Relaxed structures from a DFT study of an As dangling bond (backed by one As, one Ga and one In) near the interface of Al2O3 on As-terminated In0.5Ga0.5As(001)

They can include metastable forms and reference structures, such as a clean host or a free molecule. Learned potentials proposed many of the starting structures, and made any amorphous part.

A periodic cell (Al116As112Ga48H7In48O162, charge +1), relaxed in HSE06:
493
Lattice="11.849 11.7451 0 -11.849 11.7451 0 -0.5169 -0.4714 31.2563" pbc="T T T"
As 7.976 14.157 0.099
As 4.136 4.679 0.19
As -10.943 12.475 0.217
As 0.946 12.469 0.225
As -3.899 13.807 0.246
As 4.128 16.531 0.184
As -3.724 7.744 0.264
As -3.829 19.431 0.328
As -1.225 4.819 0.374
H 5.232 5.709 0.418
As -1.239 16.561 0.398
H 5.219 17.575 0.374
As 0.651 6.474 0.478
As 0.57 18.289 0.507
As -8.406 9.33 0.628
As 3.421 9.32 0.61
As -2.234 9.686 0.646
As 9.047 9.717 1.357
Ga 8.671 12.184 1.374
In -0.039 2.764 1.545
In -6.064 8.733 1.536
In 5.662 8.503 1.556
Ga -9.22 11.45 1.595
Ga 2.665 11.449 1.603
In -0.054 14.485 1.556
In -6.148 14.63 1.655
In 5.675 14.78 1.671
Ga -3.315 11.735 1.751
Ga 2.582 5.647 1.88
Ga -2.841 5.937 1.858
In -0.136 8.591 1.869
Ga 2.586 17.511 1.891
Ga -2.899 17.587 1.902
In -0.296 20.324 2.032
As -7.756 13.017 3.01
As 4.199 13.008 2.97
As -4.477 4.433 3.118
As -1.752 13.11 3.115
As 10.08 13.157 3.132
As -4.502 16.067 3.135
As 4.116 7.081 3.212
As 7.383 9.734 3.204
As -4.602 10.161 3.202
As 4.178 18.949 3.174
As 1.392 4.076 3.309
As 1.406 10.108 3.299
As 1.477 15.804 3.255
As 1.364 21.851 3.295
As -1.699 7.284 3.505
As -1.715 18.84 3.603
In 5.85 11.638 4.514
In -6.205 11.635 4.639
Ga -3.158 14.514 4.611
Ga 8.679 14.613 4.602
Ga 2.809 8.609 4.682
In 11.55 11.55 4.672
In -0.25 11.588 4.664
Ga -9.026 14.412 4.689
Ga 2.907 14.415 4.667
In -6.158 17.377 4.707
In 5.698 17.478 4.698
Ga 2.788 20.356 4.692
In -0.125 5.646 4.77
Ga -3.197 8.739 4.768
In -0.051 17.252 4.811
Ga -3.171 20.238 4.942
As 4.252 10.126 6.038
As -7.735 10.133 6.144
As -10.469 12.982 6.126
As 1.46 12.99 6.105
As -4.539 13.053 6.095
As 7.378 13.067 6.074
As 4.145 4.142 6.183
As -1.808 4.237 6.169
As -4.563 7.213 6.166
As 1.459 7.161 6.182
As 10.035 10.097 6.221
As -1.799 10.163 6.205
As -1.801 15.899 6.186
As 4.194 15.922 6.157
As 1.458 18.875 6.181
As -4.604 18.802 6.272
In -0.179 2.749 7.6
Ga -3.175 5.741 7.623
Ga 2.787 5.663 7.624
In -0.178 8.637 7.619
In -6.138 8.682 7.645
Ga -9.105 11.549 7.646
Ga 2.842 11.546 7.58
Ga -3.176 11.619 7.626
Ga 8.693 11.598 7.633
In -0.138 14.449 7.609
In 5.781 14.474 7.632
Ga 2.81 17.405 7.626
In -0.17 20.344 7.64
In 5.72 8.661 7.656
In -6.092 14.466 7.662
Ga -3.153 17.383 7.681
As -4.515 4.249 9.092
As 1.396 4.228 9.081
As 4.134 7.145 9.077
As -1.796 7.19 9.096
As -10.443 10.075 9.12
As -4.523 10.144 9.097
As 1.456 10.093 9.066
As 7.334 10.131 9.098
As -7.715 13.011 9.114
As -1.767 13.031 9.082
As 4.174 13.014 9.094
As 10.072 13.046 9.077
As -4.525 15.947 9.143
As 1.418 15.962 9.076
As -1.796 18.898 9.108
As 4.146 18.895 9.078
Ga -3.124 2.786 10.538
In -0.157 11.564 10.536
Ga 2.795 14.509 10.545
Ga 2.774 2.772 10.553
In -0.226 5.678 10.553
In 5.707 5.701 10.582
Ga 2.775 8.587 10.557
Ga -3.154 8.682 10.577
Ga 8.699 8.664 10.58
In -6.1 11.574 10.613
In 5.765 11.574 10.612
In 11.657 11.574 10.56
Ga -3.112 14.5 10.562
In -0.209 17.401 10.559
In 5.711 17.444 10.577
Ga 2.776 20.323 10.569
As 1.365 7.135 12.012
As -4.547 7.192 12.012
As -7.666 10.021 12.01
As 4.187 10.025 12.002
As -1.753 10.141 12.041
As -10.472 13.091 12.003
As -4.486 13.095 12.039
As 1.392 13.087 11.996
As 7.367 13.112 12.028
As -4.549 18.933 12.019
As 1.368 18.868 12.019
As -1.769 4.184 12.057
As 4.127 4.218 12.064
As 10.078 10.135 12.054
As -1.762 15.918 12.064
As 4.136 15.959 12.063
Ga -9.057 11.563 13.325
Ga 2.8 11.562 13.326
Ga -3.194 5.683 13.419
Ga -3.19 17.422 13.419
Ga 2.678 5.644 13.504
In -0.183 8.628 13.507
Ga -3.077 11.689 13.502
Ga 8.762 11.697 13.503
Ga 2.681 17.38 13.509
In -0.183 20.369 13.506
In -0.167 2.762 13.611
In -6.094 8.609 13.601
In 5.753 8.613 13.602
In -0.155 14.499 13.61
In -6.053 14.555 13.554
In 5.797 14.553 13.559
As -10.43 10.218 14.825
As 1.422 10.22 14.826
As -7.705 12.976 14.802
As 4.147 12.974 14.81
As -1.874 7.124 14.87
As 4.013 7.102 14.946
As -4.439 10.234 14.899
As 7.402 10.241 14.902
As 4.014 18.844 14.947
As -1.875 18.866 14.871
As 1.388 4.217 15.147
As -4.542 4.389 15.061
As -4.542 16.133 15.058
As -1.715 1.315 15.155
As -1.71 13.057 15.155
As 1.389 15.957 15.153
Ga -9.004 8.841 16.289
Ga -3.063 8.751 16.319
Ga 2.848 8.843 16.292
Ga 8.783 8.752 16.316
In -6.219 11.523 16.37
In 5.629 11.524 16.385
Ga -9.064 14.246 16.43
Ga 2.785 14.244 16.437
Ga -3.146 2.913 16.475
In -0.319 5.772 16.476
Ga -3.145 14.658 16.471
In -0.323 17.513 16.481
In 5.519 5.701 16.581
In -11.932 11.49 16.621
In -0.08 11.489 16.624
In 5.518 17.444 16.582
As -5.278 7.961 17.51
As 0.739 7.964 17.5
As 6.573 7.96 17.514
As 0.738 19.708 17.498
H -3.42 12.058 17.739
H 8.431 12.062 17.75
As -9.719 12.292 17.79
As 2.129 12.291 17.8
As -4.53 13.093 17.763
As 7.32 13.095 17.774
As -7.276 15.241 17.771
As 4.571 15.241 17.779
As -1.205 9.445 17.923
As -7.169 9.581 17.862
As 4.679 9.577 17.869
As -1.208 21.19 17.919
As -1.858 4.506 18.239
As -1.865 16.252 18.249
H 1.055 7.659 18.95
H 1.055 19.408 18.949
Al 3.015 3.967 19.445
Al 3.007 15.71 19.447
O -2.244 11.516 19.738
O 9.619 11.507 19.743
O 1.416 4.677 19.752
O -4.969 5.916 19.828
O 1.407 16.419 19.755
O -4.967 17.657 19.833
Al -0.157 3.758 19.858
Al -4.935 7.86 19.904
Al 6.919 7.859 19.91
Al -0.168 15.501 19.865
O 0.003 1.971 19.958
Al -3.212 5.73 19.952
O -0.006 13.715 19.968
Al -3.213 17.468 19.977
Al -10.276 12.805 20.077
Al 1.564 12.801 20.086
O -4.908 9.632 20.184
O 6.947 9.634 20.184
Al -4.381 13.495 20.186
Al 7.473 13.499 20.199
O -7.317 12.117 20.304
O 4.537 12.112 20.324
O -3.074 7.502 20.391
O -3.075 19.242 20.405
Al -1.437 1.058 20.499
O -2.705 2.341 20.517
Al -3.517 10.685 20.51
Al 8.342 10.683 20.514
Al -1.45 12.806 20.5
O -2.717 14.09 20.523
O 3.831 5.181 20.558
Al -6.219 10.84 20.62
Al 5.644 10.841 20.639
O 3.82 16.927 20.562
Al -7.337 13.729 20.746
O -9.098 14.255 20.663
O 2.745 14.254 20.667
O -5.737 14.553 20.708
O 6.107 14.551 20.71
Al 4.508 13.728 20.751
Al -6.375 5.767 20.873
Al 5.482 5.765 20.883
Al 2.145 5.856 21.045
O -4.72 11.923 20.952
O 7.143 11.924 20.961
Al 2.127 17.602 21.041
O -6.398 7.532 21.09
O 5.463 7.53 21.096
O -10.722 11.64 21.282
O 1.119 11.633 21.289
O 2.647 7.535 21.417
O 2.629 19.282 21.402
O -0.688 3.878 21.583
O -3.088 4.97 21.574
O 0.409 6.397 21.603
O -0.703 15.623 21.59
O -3.102 16.718 21.608
O 0.387 18.149 21.598
Al -2.016 8.265 21.657
Al -2.012 20.005 21.664
O -0.316 20.65 21.848
O -0.313 8.89 21.857
O -2.718 9.892 21.875
O 9.128 9.885 21.883
Al -2.497 3.338 22.001
Al -7.714 8.341 22.001
Al 4.155 8.338 22.016
O -7.118 10.058 22.009
O 4.757 10.054 22.032
Al -2.513 15.08 22.014
O -1.345 0.75 22.278
O -1.358 12.494 22.28
O -5.593 5.146 22.397
Al 1.09 7.861 22.394
Al -11.215 10.419 22.367
Al 0.637 10.406 22.372
O -5.601 16.884 22.41
Al 1.077 19.615 22.38
O 2.005 4.765 22.493
O -7.42 14.407 22.493
O 4.419 14.426 22.494
Al -5.661 15.083 22.46
Al 6.187 15.088 22.459
O 1.984 16.523 22.495
Al 0.211 4.991 22.623
O 7.806 14.319 22.634
Al 0.187 16.747 22.626
Al 2.723 3.194 22.714
O -4.049 14.306 22.654
Al 2.708 14.952 22.707
Al -3.907 5.892 22.886
Al -3.919 17.654 22.923
O -2.615 7.192 22.977
O -9.928 9.417 23.023
O 1.927 9.412 23.033
O -2.576 18.93 22.995
Al -2.119 10.87 23.216
Al 9.728 10.853 23.23
Al -0.426 1.854 23.324
O 1.251 2.43 23.301
Al -0.431 13.599 23.319
O 1.239 14.182 23.286
Al -7.062 10.992 23.576
Al 4.812 11.006 23.59
O -1.73 3.013 23.657
O 4.112 7.745 23.722
O -7.761 7.753 23.708
O 5.903 12.535 23.738
O -1.741 14.752 23.668
O -0.451 10.735 23.824
O -5.954 12.497 23.767
O -0.445 22.493 23.827
O -3.382 11.772 24.022
O 8.48 11.782 24.029
Al -4.375 13.236 24.022
Al 7.494 13.243 23.994
O 1.252 7.306 24.091
O -8.311 12.279 24.113
O 3.554 12.28 24.113
O 1.227 19.062 24.079
O 7.084 7.061 24.237
O -3.503 4.863 24.339
O -0.384 5.185 24.307
O -4.783 6.982 24.297
O -5.725 14.908 24.315
O 6.123 14.951 24.312
O -0.411 16.934 24.315
O -5.732 10.002 24.363
O 6.145 10.059 24.406
Al -7.208 13.701 24.433
Al 4.637 13.725 24.411
O -3.524 16.616 24.388
Al -9.284 8.594 24.548
O -2.827 9.427 24.523
O 9.044 9.457 24.531
O 3.232 3.308 24.603
Al -3.06 7.706 24.632
Al 2.589 8.587 24.554
O 3.206 15.059 24.593
Al -3.058 19.482 24.627
Al -6.495 7.206 24.79
Al 5.391 7.194 24.79
O -8.096 9.991 24.846
Al -1.875 4.312 24.87
O 3.775 9.989 24.854
Al -4.153 10.448 24.947
Al -1.885 16.033 24.892
O -0.032 1.427 25.012
Al -5.174 4.744 25.037
Al 7.726 10.477 25.001
O -0.019 13.153 24.992
Al -5.166 16.393 25.097
Al 1.538 2.41 25.194
Al 1.529 14.152 25.187
O 5.061 17.249 25.24
O 5.115 5.489 25.263
Al 0.836 6.09 25.323
Al 0.808 17.854 25.311
Al -11.985 11.486 25.401
Al -0.123 11.475 25.394
Al -8.832 11.471 25.665
Al 3.029 11.471 25.66
Al 3.602 4.619 25.797
O -3.947 13.424 25.813
O 7.919 13.464 25.77
Al 3.571 16.373 25.783
O 2.497 5.92 25.944
O -10.5 10.77 25.939
O 1.364 10.758 25.931
O 2.458 17.667 25.94
O -2.257 6.98 25.952
Al -6.544 9.867 25.985
Al 5.321 9.867 26.008
O -2.314 18.776 25.992
O 1.009 3.713 26.223
O 4.93 13.773 26.236
O 0.981 15.439 26.227
O -6.548 8.114 26.316
O 5.339 8.104 26.319
O 2.24 8.454 26.308
O -9.388 13.069 26.275
O 2.457 13.065 26.266
O -6.905 13.736 26.26
O 2.208 20.206 26.302
O -1.966 3.492 26.425
O -1.985 15.208 26.448
O -1.509 11.81 26.488
O 10.317 11.814 26.487
Al -2.306 1.709 26.566
O -4.754 10.263 26.585
O 7.12 10.263 26.639
Al -2.322 13.423 26.607
O -5.02 4.192 26.69
Al 6.559 14.177 26.656
O -5.022 15.863 26.749
Al -5.29 14.1 26.756
O 0.318 6.716 26.914
O -7.443 11.128 26.874
O 4.422 11.144 26.877
O 0.289 18.47 26.901
Al -1.244 7.564 27.233
Al -1.253 19.317 27.242
O -0.688 9.263 27.258
Al 1.149 9.568 27.33
O -0.716 21.02 27.275
Al 1.126 21.326 27.335
O 3.517 3.867 27.446
O 3.48 15.626 27.436
Al 2.175 7.007 27.463
Al -8.343 13.793 27.527
Al 3.492 13.809 27.507
Al 2.14 18.76 27.457
Al 1.126 3.676 27.962
Al -6.655 7.651 28.049
Al -1.209 10.835 27.986
Al 10.617 10.851 27.998
Al 1.108 15.42 27.964
Al 5.233 7.638 28.054
Al -4.151 10.037 28.241
O 3.821 18.307 28.24
O -2.47 1.982 28.335
Al -2.146 3.757 28.268
Al -5.088 4.91 28.294
O 3.857 6.548 28.256
Al 7.678 10.07 28.321
O 6.891 13.827 28.32
Al -2.156 15.467 28.302
Al -5.078 16.608 28.345
O -5.261 6.636 28.424
O 6.613 6.599 28.441
O -3.424 8.491 28.37
O -11.389 11.148 28.374
O 0.482 11.132 28.376
O -2.473 13.694 28.374
O -4.948 13.79 28.424
O 8.368 8.528 28.531
O 1.855 2.145 28.611
O 1.808 8.471 28.644
Al -7.097 11.233 28.637
Al 4.76 11.275 28.635
O 1.848 13.889 28.606
O 1.772 20.219 28.645
O -0.481 4.131 28.656
O -3.383 4.956 28.722
O 1.707 5.303 28.698
O -2.793 11.132 28.704
O 9.049 11.17 28.742
O -0.495 15.869 28.675
O 1.675 17.058 28.705
O -1.491 6.78 28.827
O -7.151 9.187 28.787
O 4.742 9.187 28.777
O -3.377 16.674 28.771
O -1.515 18.53 28.832
O -7.391 13.097 28.894
O 4.449 13.132 28.88
Al 3.605 16.67 28.944
Al 3.629 4.905 28.962
O -5.296 11.189 28.996
O 6.548 11.263 29.038
Al -3.395 6.889 29.089
Al 8.007 12.641 29.127
Al -3.406 18.631 29.122
O -8.872 11.063 29.192
O 3.007 11.066 29.2
Al -3.854 12.562 29.194
O -6.415 15.864 29.214
O 5.42 15.906 29.157
Al -0.06 5.758 29.308
Al -10.298 12.222 29.34
Al 1.565 12.217 29.341
Al -0.091 17.498 29.333
Al -8.798 9.3 29.578
Al 3.094 9.298 29.568
Al 5.678 14.173 29.586
Al -6.18 14.118 29.689
H -2.359 9.443 30.469

A periodic cell (Al116As112Ga48H7In48O162, net moment 1 μB), relaxed in HSE06:
493
Lattice="11.849 11.7451 0 -11.849 11.7451 0 -0.5169 -0.4714 31.2563" pbc="T T T"
As 4.152 4.724 0.198
As -10.907 12.483 0.223
As 0.931 12.476 0.223
As -3.903 13.808 0.239
As 7.936 13.822 0.242
As 4.148 16.475 0.199
As -3.727 7.734 0.273
As -3.74 19.479 0.28
As -1.199 4.837 0.396
H 5.252 5.758 0.387
As -1.201 16.581 0.397
H 5.246 17.511 0.384
As 0.667 6.501 0.489
As 0.663 18.251 0.492
As -8.383 9.357 0.632
As 3.452 9.355 0.632
As -2.246 9.687 0.644
As 9.553 9.704 0.57
In -6.056 8.725 1.544
In 5.779 8.71 1.531
In -0.04 2.759 1.553
Ga -9.184 11.482 1.61
Ga 2.659 11.48 1.609
In -0.043 14.501 1.556
Ga 8.53 11.758 1.735
In -6.123 14.692 1.663
In 5.72 14.703 1.666
Ga -3.32 11.745 1.75
In -0.187 20.398 1.807
Ga 2.626 5.72 1.895
Ga -2.843 5.929 1.87
In -0.15 8.609 1.878
Ga 2.625 17.475 1.895
Ga -2.847 17.662 1.872
As -7.725 13.068 3.01
As 4.123 13.068 3.006
As -4.47 4.409 3.114
As -1.759 13.137 3.106
As 10.09 13.139 3.1
As -4.471 16.146 3.115
As 4.187 7.197 3.174
As -4.602 10.174 3.204
As 7.26 10.157 3.179
As 4.19 18.948 3.174
As 1.42 4.116 3.288
As 1.394 10.133 3.297
As 1.422 15.863 3.284
As 1.38 21.87 3.274
As -1.704 7.291 3.51
As -1.703 19.057 3.485
In 11.592 11.616 4.65
In -6.191 11.669 4.636
In 5.669 11.67 4.621
Ga -3.156 14.572 4.589
Ga 8.692 14.577 4.585
In 5.716 5.724 4.683
Ga 2.804 8.64 4.68
In -0.259 11.619 4.662
Ga -8.997 14.473 4.682
Ga 2.852 14.474 4.681
In -0.126 17.406 4.745
In 5.715 17.473 4.685
Ga 2.795 20.387 4.669
In -0.125 5.646 4.764
Ga -3.199 8.755 4.769
Ga 8.655 8.755 4.765
As -7.726 10.162 6.132
As 4.138 10.163 6.13
As -10.43 13.031 6.119
As 1.422 13.034 6.122
As -4.529 13.101 6.084
As 7.323 13.1 6.077
As -1.815 15.994 6.147
As -1.817 4.239 6.158
As 4.177 4.215 6.163
As -4.565 7.225 6.162
As 1.451 7.179 6.17
As -1.806 10.189 6.202
As 10.045 10.192 6.197
As 4.177 15.96 6.162
As 1.449 18.925 6.165
As -4.562 18.97 6.156
In -0.169 2.777 7.587
Ga 2.796 5.703 7.614
Ga -3.173 5.755 7.612
In -6.136 8.707 7.632
In -0.183 8.66 7.609
In 5.721 8.706 7.633
Ga -9.087 11.589 7.634
Ga 2.767 11.59 7.632
Ga -3.178 11.659 7.616
Ga 8.673 11.659 7.613
In -6.083 14.521 7.644
In -0.17 14.53 7.583
In 5.767 14.519 7.641
Ga 2.794 17.449 7.612
Ga -3.171 17.501 7.61
In -0.183 20.406 7.606
As -4.523 4.287 9.1
As 1.404 4.261 9.07
As -1.801 7.213 9.088
As 4.139 7.189 9.068
As -10.446 10.121 9.102
As 1.407 10.122 9.1
As -4.523 10.176 9.087
As 7.329 10.177 9.087
As -7.701 13.058 9.102
As -1.78 13.091 9.066
As 4.15 13.058 9.103
As 10.069 13.087 9.069
As -4.521 16.034 9.099
As 1.404 16.007 9.07
As 4.136 18.933 9.069
As -1.8 18.96 9.087
In -0.196 -0.133 10.546
Ga -3.126 2.82 10.532
Ga 2.778 2.807 10.544
In -0.224 5.705 10.54
In -0.195 11.615 10.543
Ga -3.125 14.566 10.531
Ga 2.778 14.552 10.543
In -0.224 17.451 10.54
In 5.702 5.74 10.572
Ga 2.77 8.621 10.552
Ga -3.159 8.71 10.566
Ga 8.692 8.711 10.566
In -6.097 11.612 10.6
In 5.754 11.611 10.6
In 5.7 17.484 10.572
Ga 2.768 20.365 10.552
As -4.552 7.224 12.01
As 1.362 7.162 12.007
As -7.669 10.059 11.997
As 4.181 10.059 11.997
As -1.772 10.173 12.044
As 10.077 10.172 12.048
As -10.471 13.124 11.995
As -4.487 13.144 12.02
As 1.378 13.124 11.995
As 7.362 13.143 12.022
As 1.362 18.907 12.008
As -4.551 18.971 12.01
As -1.769 4.217 12.052
As 4.127 4.252 12.061
As -1.769 15.963 12.051
As 4.126 15.996 12.061
Ga -9.059 11.594 13.318
Ga 2.79 11.594 13.318
Ga -3.197 5.712 13.414
Ga -3.196 17.458 13.413
Ga 2.673 5.674 13.5
In -0.189 8.657 13.498
Ga -3.092 11.727 13.494
Ga 8.757 11.727 13.496
In -6.057 14.584 13.548
In 5.791 14.584 13.549
Ga 2.672 17.418 13.501
In -0.188 20.401 13.499
In -0.168 2.793 13.602
In -6.102 8.645 13.591
In 5.748 8.645 13.592
In -0.168 14.538 13.602
As -10.428 10.245 14.822
As 1.42 10.244 14.821
As -7.707 13.002 14.8
As 4.142 13.001 14.801
As -1.876 7.15 14.869
As 4.01 7.132 14.941
As -4.45 10.267 14.896
As 7.399 10.267 14.897
As -1.876 18.894 14.869
As 4.01 18.877 14.942
As -1.716 1.343 15.148
As 1.383 4.245 15.146
As -4.543 4.414 15.056
As -1.716 13.088 15.147
As 1.383 15.989 15.147
As -4.543 16.16 15.055
Ga -3.069 8.78 16.312
Ga 8.78 8.779 16.313
Ga -9.005 8.868 16.292
Ga 2.844 8.868 16.292
In -6.227 11.548 16.375
In 5.622 11.546 16.376
Ga -9.067 14.275 16.426
Ga 2.783 14.274 16.426
Ga -3.149 2.935 16.471
In -0.327 5.794 16.481
Ga -3.148 14.681 16.469
In -0.327 17.538 16.481
In 5.513 5.724 16.571
In -11.934 11.515 16.612
In -0.085 11.515 16.612
In 5.513 17.47 16.571
As -5.276 7.978 17.512
As 0.734 7.99 17.498
As 6.573 7.977 17.513
As 0.734 19.734 17.498
H -3.422 12.079 17.734
H 8.429 12.075 17.734
As -9.724 12.318 17.786
As 2.126 12.316 17.785
As -4.531 13.114 17.764
As 7.32 13.11 17.765
As -7.276 15.265 17.764
As 4.575 15.264 17.763
As -1.211 9.473 17.917
As -7.164 9.599 17.87
As 4.684 9.598 17.87
As -1.21 21.218 17.917
As -1.857 4.514 18.249
As -1.857 16.26 18.25
H 1.049 7.693 18.949
H 1.048 19.437 18.949
Al 3.012 3.957 19.447
Al 3.014 15.703 19.446
O -2.247 11.518 19.741
O 9.604 11.514 19.745
O 1.413 4.667 19.758
O -4.966 5.907 19.829
O 1.414 16.413 19.757
O -4.967 17.652 19.83
Al -0.163 3.753 19.867
Al -4.93 7.851 19.907
Al 6.917 7.851 19.908
Al -0.162 15.499 19.867
O -0.004 1.966 19.968
Al -3.211 5.719 19.976
O -0.003 13.712 19.966
Al -3.212 17.464 19.977
Al -10.281 12.8 20.081
Al 1.569 12.801 20.078
O -4.903 9.622 20.19
O 6.945 9.623 20.191
Al -4.381 13.493 20.191
Al 7.47 13.491 20.191
O -7.325 12.104 20.316
O 4.526 12.102 20.318
O -3.072 7.493 20.4
O -3.074 19.238 20.402
Al -1.446 1.057 20.506
O -2.714 2.341 20.525
Al -3.515 10.679 20.514
Al 8.335 10.678 20.517
Al -1.447 12.805 20.502
O -2.716 14.088 20.524
O 3.826 5.169 20.566
Al -6.22 10.827 20.618
Al 5.631 10.828 20.625
O 3.827 16.916 20.564
O -9.099 14.245 20.66
O 2.752 14.246 20.656
O -5.747 14.541 20.712
O 6.104 14.54 20.712
Al -7.345 13.714 20.762
Al 4.506 13.713 20.762
Al -6.368 5.754 20.878
Al 5.479 5.755 20.879
O -4.723 11.917 20.946
O 7.129 11.916 20.95
Al 2.137 5.843 21.049
Al 2.138 17.59 21.046
O -6.393 7.52 21.089
O 5.456 7.52 21.09
O -10.723 11.626 21.28
O 1.129 11.627 21.278
O 2.639 7.523 21.41
O 2.638 19.271 21.407
O -0.699 3.872 21.592
O -3.102 4.964 21.604
O 0.399 6.389 21.605
O -0.696 15.616 21.593
O -3.101 16.71 21.604
O 0.399 18.135 21.602
Al -2.009 8.255 21.661
Al -2.012 19.999 21.664
O -0.307 8.889 21.846
O -0.311 20.635 21.85
O -2.711 9.885 21.875
O 9.134 9.883 21.88
Al -2.507 3.329 22.017
Al -7.703 8.325 22.008
Al 4.146 8.325 22.011
O -7.111 10.043 22.013
O 4.743 10.042 22.02
Al -2.508 15.075 22.017
O -1.35 0.746 22.284
O -1.348 12.495 22.28
O -5.601 5.13 22.404
Al 1.086 7.855 22.387
Al -11.208 10.404 22.37
Al 0.645 10.403 22.365
O -5.602 16.877 22.405
Al 1.085 19.602 22.386
O 1.993 4.761 22.503
O -7.429 14.402 22.5
O 4.422 14.403 22.498
Al -5.664 15.076 22.462
Al 6.187 15.074 22.462
O 1.997 16.511 22.501
Al 0.196 4.988 22.633
O -4.048 14.302 22.649
Al 0.199 16.734 22.632
Al 2.717 3.194 22.733
O 7.803 14.301 22.651
Al 2.721 14.944 22.731
Al -3.92 5.897 22.921
Al -3.92 17.642 22.921
O -2.577 7.174 22.985
O -9.922 9.402 23.028
O 1.93 9.402 23.028
O -2.579 18.918 22.988
Al -2.114 10.859 23.22
Al 9.732 10.852 23.228
Al -0.43 1.845 23.335
O 1.245 2.422 23.305
Al -0.426 13.597 23.327
O 1.249 14.174 23.298
Al -7.053 10.981 23.578
Al 4.802 10.981 23.585
O -1.737 3.005 23.672
O -7.744 7.726 23.713
O 4.106 7.727 23.716
O -1.738 14.75 23.672
O -0.441 10.733 23.818
O -5.953 12.495 23.753
O 5.899 12.496 23.751
O -0.443 22.479 23.825
O -3.377 11.773 24.016
O 8.474 11.77 24.026
Al -4.374 13.233 24.018
Al 7.478 13.23 24.02
O 1.241 7.301 24.085
O -8.305 12.261 24.115
O 3.547 12.26 24.118
O 1.241 19.045 24.083
O -4.761 7.045 24.238
O -4.762 18.788 24.243
O -0.398 5.173 24.32
O -5.726 14.901 24.313
O 6.123 14.9 24.313
O -0.396 16.918 24.319
O -3.526 4.857 24.385
O -5.719 10.009 24.368
O 6.136 10.016 24.383
Al -7.209 13.688 24.433
Al 4.643 13.688 24.433
O -3.525 16.602 24.384
O -2.804 9.441 24.516
O 9.046 9.439 24.523
O 3.226 3.295 24.608
Al -3.045 7.72 24.621
Al -9.268 8.572 24.553
Al 2.583 8.573 24.555
O 3.228 15.04 24.608
Al -3.046 19.462 24.626
Al -6.46 7.182 24.781
Al 5.388 7.181 24.785
O -8.083 9.97 24.845
O 3.77 9.969 24.85
Al -1.883 4.29 24.899
Al -1.882 16.037 24.897
O -0.023 1.398 25.009
Al -4.14 10.451 24.953
Al 7.716 10.451 24.973
O -0.013 13.143 24.998
Al -5.169 4.639 25.097
Al -5.169 16.387 25.096
Al 1.534 2.386 25.203
Al 1.54 14.133 25.2
O 5.107 5.476 25.258
Al 0.822 6.093 25.319
O 5.109 17.222 25.258
Al 0.823 17.838 25.319
Al -11.977 11.461 25.406
Al -0.121 11.463 25.394
Al -8.823 11.448 25.666
Al 3.029 11.448 25.669
Al 3.595 4.609 25.801
O -3.948 13.414 25.808
O 7.903 13.413 25.811
Al 3.597 16.355 25.801
O 2.478 5.9 25.939
O -10.489 10.742 25.937
O 1.362 10.741 25.934
O 2.478 17.645 25.937
O -2.271 6.988 25.955
Al -6.53 9.843 25.986
Al 5.323 9.843 25.997
O -2.27 18.73 25.959
O 0.995 3.679 26.234
O 0.996 15.421 26.234
O -6.522 8.086 26.311
O 5.327 8.085 26.315
O 2.23 8.435 26.31
O -9.383 13.045 26.276
O 2.468 13.045 26.277
O -6.905 13.724 26.257
O 4.946 13.721 26.257
O 2.23 20.181 26.308
O -1.984 3.451 26.448
O -1.983 15.199 26.446
O -1.514 11.797 26.482
O 10.331 11.789 26.497
Al -2.322 1.666 26.61
O -4.738 10.244 26.588
O 7.117 10.238 26.608
Al -2.322 13.414 26.603
O 6.82 15.848 26.745
O -5.027 15.851 26.744
Al -5.291 14.089 26.753
Al 6.559 14.086 26.756
O 0.304 6.708 26.907
O -7.427 11.11 26.869
O 4.422 11.11 26.875
O 0.306 18.452 26.906
Al -1.255 7.55 27.241
Al -1.254 19.293 27.247
O -0.698 9.25 27.264
Al 1.142 9.552 27.335
O -0.697 20.992 27.271
Al 1.143 21.298 27.338
O 3.512 3.854 27.445
O 3.514 15.598 27.444
Al 2.154 6.984 27.468
Al -8.345 13.78 27.528
Al 3.505 13.779 27.529
Al 2.155 18.73 27.466
Al 1.115 3.654 27.97
Al -6.638 7.615 28.045
Al 5.212 7.614 28.049
Al -1.214 10.825 27.985
Al 10.633 10.816 28.004
Al 1.116 15.395 27.97
O 3.838 6.525 28.247
O 3.838 18.27 28.244
Al -2.152 3.708 28.304
Al -5.089 4.847 28.343
Al -4.154 10.016 28.25
Al 7.701 10.013 28.276
Al -2.151 15.453 28.303
Al -5.087 16.594 28.343
O -2.47 1.935 28.376
O -5.256 6.581 28.428
O 6.596 6.582 28.428
O -3.445 8.465 28.384
O 8.416 8.463 28.401
O -11.373 11.119 28.378
O 0.475 11.121 28.374
O -2.471 13.679 28.37
O -4.946 13.772 28.417
O 6.904 13.768 28.419
O 1.86 2.127 28.61
O 1.788 8.447 28.649
Al -7.09 11.22 28.632
Al 4.759 11.22 28.638
O 1.861 13.869 28.611
O 1.792 20.192 28.649
O -0.488 4.101 28.673
O 1.69 5.286 28.698
O -2.795 11.116 28.705
O 9.056 11.114 28.731
O -0.487 15.84 28.675
O 1.691 17.026 28.699
O -3.382 4.913 28.754
O -1.504 6.755 28.828
O -7.133 9.156 28.775
O 4.713 9.156 28.779
O -3.381 16.656 28.757
O -1.499 18.49 28.83
O -7.389 13.082 28.89
O 4.46 13.082 28.892
Al 3.621 4.888 28.966
O -5.295 11.175 28.999
O 6.552 11.174 29.011
Al 3.618 16.633 28.964
Al -3.406 6.858 29.098
Al -3.399 18.601 29.107
O -8.858 11.039 29.178
O 2.989 11.039 29.183
Al -3.851 12.549 29.193
Al 7.998 12.549 29.204
O -6.42 15.841 29.207
O 5.429 15.841 29.208
Al -0.08 5.729 29.333
Al -10.285 12.2 29.343
Al 1.562 12.199 29.344
Al -0.076 17.467 29.338
Al -8.776 9.278 29.576
Al 3.069 9.277 29.577
Al -6.176 14.1 29.686
Al 5.674 14.099 29.686
H -2.359 9.433 30.468
